Relaxed surfaces of Mg2GaSbN4 (I-4)

Miller indices refer to the conventional cell with roughly a = 4.7 Å, c = 9.2 Å. A slab's termination, or an adsorbate's site, needn't be the most stable one. Unless it was free, the lattice is the bulk crystal's, which may come from another functional.

A (001) slab (3 Ga, 6 Mg, 12 N and 3 Sb atoms), relaxed in r2SCAN with the first 8 atoms held:
24
Lattice="4.7528 0 0 0 4.7528 0 0 0 26.8552" pbc="T T F"
N 1.094 1.203 11.725
N 3.659 3.55 11.725
Mg 2.376 0 12.848
Ga 0 2.376 12.848
N 3.58 1.282 13.97
N 1.173 3.47 13.97
Mg 0 0 15.13
Sb 2.376 2.376 15.13
N 1.902 1.966 7.395
N 2.851 2.787 7.395
Ga 2.376 0 8.233
Mg 0 2.376 8.203
N 3.607 1.049 9.36
N 1.146 3.703 9.36
Mg 2.376 2.376 10.532
Sb 0 0 10.592
N 1.279 1.172 16.269
N 3.474 3.58 16.269
Ga 2.376 0 17.415
Mg 0 2.376 17.424
N 3.558 1.085 18.51
N 1.195 3.667 18.51
Mg 2.376 2.376 19.502
Sb 0 0 19.815

A (100) slab (5 Ga, 10 Mg, 20 N and 5 Sb atoms), relaxed in r2SCAN:
40
Lattice="4.7528 0 0 0 9.13 0 0 0 26.2319" pbc="T T F"
N 1.102 0.987 7.248
N 2.867 7.201 7.41
Sb 2.286 8.925 8.208
Mg 2.308 5.344 8.331
Ga 0.227 1.993 8.493
Mg 4.56 7.128 8.493
N 1.09 3.598 9.282
N 3.547 1.087 9.373
N 1.222 7.962 9.703
N 3.597 5.793 9.777
Mg 2.402 2.321 10.579
Sb 0.031 4.572 10.735
Mg 4.724 0.037 10.787
Ga 2.35 6.902 10.855
N 3.677 3.365 11.874
N 1.225 5.673 11.891
N 1.191 1.262 11.98
N 3.475 8.03 11.978
Sb 2.376 0.106 13.116
Ga 0 2.309 13.116
Mg 2.376 4.477 13.116
Mg 0 6.846 13.116
N 3.562 1.262 14.252
N 3.528 5.673 14.341
N 1.278 8.03 14.253
N 1.076 3.365 14.358
Mg 0.029 0.037 15.445
Ga 2.403 6.902 15.377
Sb 4.722 4.572 15.497
Mg 2.351 2.321 15.652
N 1.155 5.793 16.455
N 3.531 7.962 16.529
N 1.206 1.087 16.859
N 3.663 3.598 16.95
Ga 4.526 1.993 17.739
Mg 0.193 7.128 17.739
Mg 2.445 5.344 17.901
Sb 2.467 8.925 18.024
N 1.886 7.201 18.822
N 3.651 0.987 18.984

A (121) slab (5 Ga, 10 Mg, 20 N and 5 Sb atoms), relaxed in r2SCAN with the first 15 atoms held:
40
Lattice="5.6686 0 0 0.3087 8.7873 0 0 0 24.3882" pbc="T T F"
Ga 1.151 6.929 10.5
N 1.897 1.888 10.852
Sb 5.669 1.285 11.018
N 1.104 5.143 11.3
Mg 4.827 4.429 11.535
N 5.948 8.199 11.71
Mg 3.985 7.572 12.053
N 4.689 2.484 12.279
Ga 2.834 1.928 12.57
N 3.889 5.674 12.922
Sb 1.992 5.071 13.088
N 2.788 0.141 13.37
Mg 1.151 8.215 13.605
N 1.963 3.198 13.78
Mg 5.669 2.571 14.123
N 1.199 7.034 5.798
N 1.001 8.154 5.923
Mg 1.163 5.553 7.526
Mg 0.324 8.765 8.012
N 1.073 3.674 8.075
Ga 5.095 3.267 8.679
Sb 3.886 6.275 8.735
N 5.852 6.902 8.753
N 4.798 1.384 9.158
N 3.952 4.437 9.634
Mg 2.939 0.676 9.656
Mg 2.013 3.781 9.921
N 2.997 7.507 10.119
N 1.007 6.287 14.326
Ga 4.837 5.687 14.685
N 5.539 0.642 14.978
Sb 3.639 0.004 15.21
N 4.759 3.908 15.433
Mg 2.869 3.217 15.78
N 3.938 6.946 15.827
Mg 2.102 6.183 16.111
N 2.685 1.244 16.401
Ga 0.851 1.204 16.508
N 1.791 4.458 16.98
Sb 5.693 3.711 17.281

A (110) slab (4 Ga, 8 Mg, 16 N and 4 Sb atoms), relaxed in r2SCAN with the first 16 atoms held:
32
Lattice="5.6686 0 0 -1.6838 5.4128 0 0 0 26.2157" pbc="T T F"
N 0.095 2.086 10.521
Mg 0 0 10.598
Sb 1.992 2.706 10.598
N 2.021 4.702 10.675
N 2.881 1.957 12.222
Ga 2.834 0 12.278
Mg -0.842 2.706 12.278
N -0.704 4.787 12.334
N 2.088 4.792 13.881
Sb 0 0 13.959
N 0.029 1.996 14.036
Mg 1.992 2.706 13.959
Mg 2.834 0 15.639
Ga -0.842 2.706 15.639
N -0.796 4.663 15.583
N 2.972 2.081 15.695
N 2.083 4.766 7.163
Sb 5.569 0.035 7.278
N 0.047 1.99 7.339
Mg 1.886 2.787 7.346
N -0.761 4.645 8.832
Mg 2.838 0.016 8.896
Ga 4.816 2.702 8.915
N 2.972 2.081 8.963
N 0.106 2.067 17.243
Sb 1.997 2.702 17.343
N 2.056 4.692 17.392
Mg 3.984 5.397 17.384
Ga 2.61 0.075 18.74
N 2.914 1.914 18.912
Mg 4.747 2.733 18.93
N -0.655 4.675 19.001

A (105) slab (6 Ga, 12 Mg, 24 N and 6 Sb atoms), relaxed in r2SCAN with the first 19 atoms held:
48
Lattice="4.7528 0 0 -2.3764 12.7287 0 0 0 24.9103" pbc="T T F"
N -1.203 7.511 10.569
Mg 2.376 3.855 10.731
N 3.659 0.098 10.932
Mg 0 9.111 11.157
N 1.203 5.468 11.354
Sb 0 1.637 11.583
N -1.282 10.636 11.774
Ga 2.376 6.892 12.009
N 3.55 3.074 12.274
Mg 0 12.148 12.436
N 1.282 8.39 12.637
Mg 0 4.674 12.862
N 1.203 1.032 13.058
Sb 2.376 9.929 13.288
N 3.47 6.2 13.478
Ga 2.376 2.456 13.714
N 1.173 11.366 13.978
Mg 0 7.711 14.14
N 1.282 3.954 14.341
N 0.711 0.09 4.453
N 0.562 0.084 5.543
Mg 4.59 0.122 7.66
Mg 2.192 5.032 7.919
Sb 0.103 10.675 8.014
N 1.155 6.664 8.362
Ga 0.027 2.921 8.503
N -1.228 11.997 8.921
Mg 2.23 8.223 9.097
N 3.674 4.456 9.172
Mg 2.3 0.784 9.539
N 1.192 9.913 9.623
Sb 0.006 6.06 9.832
N 1.103 2.364 10.079
Ga 2.367 11.289 10.294
Mg -0.032 0.266 14.654
N -1.2 9.334 14.767
Sb 2.427 5.46 15.009
N 3.441 1.797 15.209
Ga -0.124 10.857 15.347
N 1.332 6.985 15.699
Mg -0.046 3.283 15.807
N -1.054 12.286 16.046
Mg 2.395 8.667 16.341
N 3.716 4.974 16.448
Sb 2.186 1.213 16.747
Ga -0.022 6.475 16.963
N 0.489 9.342 16.98
N -0.435 8.62 17.297

A (102) slab (7 Ga, 14 Mg, 28 N and 7 Sb atoms), relaxed in r2SCAN with the first 24 atoms held:
56
Lattice="4.7528 0 0 0 13.18 0 0 0 24.3274" pbc="T T F"
N 3.659 1.491 10.501
Sb 0 3.162 10.504
Mg 0 6.457 10.504
N 3.47 8.103 10.48
Mg 0 9.752 10.504
N 3.58 11.48 10.452
Ga 0 13.047 10.504
N 3.55 4.755 10.583
N 1.203 3.177 12.098
N 1.282 6.367 12.147
N 1.094 12.979 12.127
Mg 2.376 1.448 12.15
Ga 2.376 4.743 12.15
Sb 2.376 8.038 12.15
N 1.173 9.631 12.229
Mg 2.376 11.333 12.15
N 3.58 8.053 13.745
Mg 0 3.029 13.796
N 3.47 4.675 13.773
Mg 0 6.324 13.796
Ga 0 9.619 13.796
N 3.659 11.243 13.793
Sb 0 12.914 13.796
N 3.55 1.327 13.875
N 3.662 1.716 7.208
N 3.703 4.921 7.222
N 3.512 11.517 7.196
Sb 4.705 6.589 7.261
N 3.56 8.165 7.31
Mg 4.609 9.875 7.324
Mg 4.61 13.176 7.313
Ga 4.53 3.256 7.449
Mg 2.36 1.579 8.768
Mg 2.371 4.895 8.84
N 1.237 6.613 8.811
Ga 2.367 8.191 8.849
N 1.288 9.795 8.822
Sb 2.411 11.482 8.8
N 1.123 3.269 8.851
N 1.182 13.06 8.922
N 1.148 9.55 15.403
N 1.2 12.92 15.413
Ga 2.401 1.304 15.525
N 1.266 2.942 15.474
Sb 2.38 4.574 15.464
N 1.224 6.223 15.525
Mg 2.381 7.926 15.462
Mg 2.384 11.229 15.469
Ga 4.569 6.23 16.783
N 3.503 1.271 17.034
Mg 4.6 2.89 16.981
N 3.624 4.658 17.006
Sb 4.69 9.529 17
Mg 4.609 12.845 17.009
N 3.7 7.836 17.103
N 3.612 11.096 17.177

A (213) slab (12 Ga, 24 Mg, 48 N and 12 Sb atoms), relaxed in r2SCAN with the first 36 atoms held:
96
Lattice="10.6275 0 0 -2.1255 11.1363 0 0 0 24.9191" pbc="T T F"
N 2.712 4.357 10.645
N 1.65 9.926 10.645
Mg 1.063 3.088 10.789
Mg 0 8.656 10.789
N 4.705 1.895 11.041
N 3.642 7.464 11.041
Sb 3.188 0.609 11.224
Sb 2.126 6.177 11.224
N 5.79 4.877 11.389
N 4.727 10.445 11.389
Ga 4.251 3.697 11.66
Ga 3.188 9.265 11.66
N 8.048 2.44 11.822
N 6.985 8.009 11.822
Mg 6.377 1.217 12.096
Mg 5.314 6.785 12.096
N 10.152 0.006 12.388
N 9.089 5.574 12.388
Mg 7.439 4.305 12.531
Mg 6.377 9.874 12.531
N 0.454 3.112 12.784
N -0.609 8.681 12.784
Sb 9.565 1.826 12.967
Sb 8.502 7.394 12.967
N 2.601 0.526 13.132
N 1.539 6.094 13.132
Ga 0 4.914 13.403
Ga -1.063 10.482 13.403
N 3.797 3.657 13.564
N 2.734 9.226 13.564
Mg 2.126 2.434 13.838
Mg 1.063 8.002 13.838
N 5.901 1.223 14.13
N 4.838 6.792 14.13
Mg 3.188 5.522 14.274
Mg 2.126 11.091 14.274
N -0.632 7.415 7.159
Mg 8.362 6.373 7.487
N 0.358 10.581 7.539
N 1.305 4.97 7.592
Sb 0.202 3.398 7.774
Sb -0.946 9.206 7.85
N 3.51 2.455 8.052
Ga 0.99 6.727 8.184
N 2.404 7.911 8.217
Ga 2.344 1.133 8.34
Mg 3.189 4.416 8.386
N 4.834 5.575 8.353
Mg 2.169 9.877 8.493
N 3.721 11.118 8.476
Mg 5.344 1.902 8.826
N 6.959 3.15 8.917
Mg 4.28 7.442 8.871
N 5.896 8.696 8.931
N 8.945 0.669 9.369
Sb 6.28 4.908 9.437
N 7.841 6.208 9.361
Sb 5.322 10.528 9.412
N -0.602 3.606 9.604
N -1.688 9.2 9.683
Ga 8.463 2.437 9.808
Ga 7.359 8.029 9.894
N 1.608 1.173 10.147
N 0.536 6.757 10.164
Mg 9.54 5.497 10.315
Mg 8.438 11.124 10.299
N 5.772 9.887 14.476
N 6.843 4.372 14.587
Sb 4.271 8.606 14.622
Sb 5.34 3.07 14.693
N 7.925 7.373 14.921
N 8.994 1.745 14.962
Ga 7.487 0.549 15.079
Ga 6.39 6.197 15.278
Mg 8.557 3.697 15.376
N -0.41 4.857 15.387
N -1.453 10.422 15.368
Mg 7.45 9.321 15.521
Mg 0.093 1.145 15.82
Mg -1.025 6.729 15.828
N 1.604 2.471 15.972
N 0.546 8.025 15.969
N 1.507 11.129 16.346
N 2.612 5.515 16.381
Ga 3.27 1.829 16.522
Ga 2.182 7.32 16.522
N 4.729 2.971 16.608
N 3.597 8.569 16.615
Sb 0.982 4.279 16.779
Sb -0.093 9.842 16.76
Mg 4.505 4.935 17.112
N 5.988 6.247 17.119
Mg 3.229 10.506 17.123
N 5.25 10.872 17.06
N 6.101 9.977 17.265
Mg 5.342 8.007 17.584
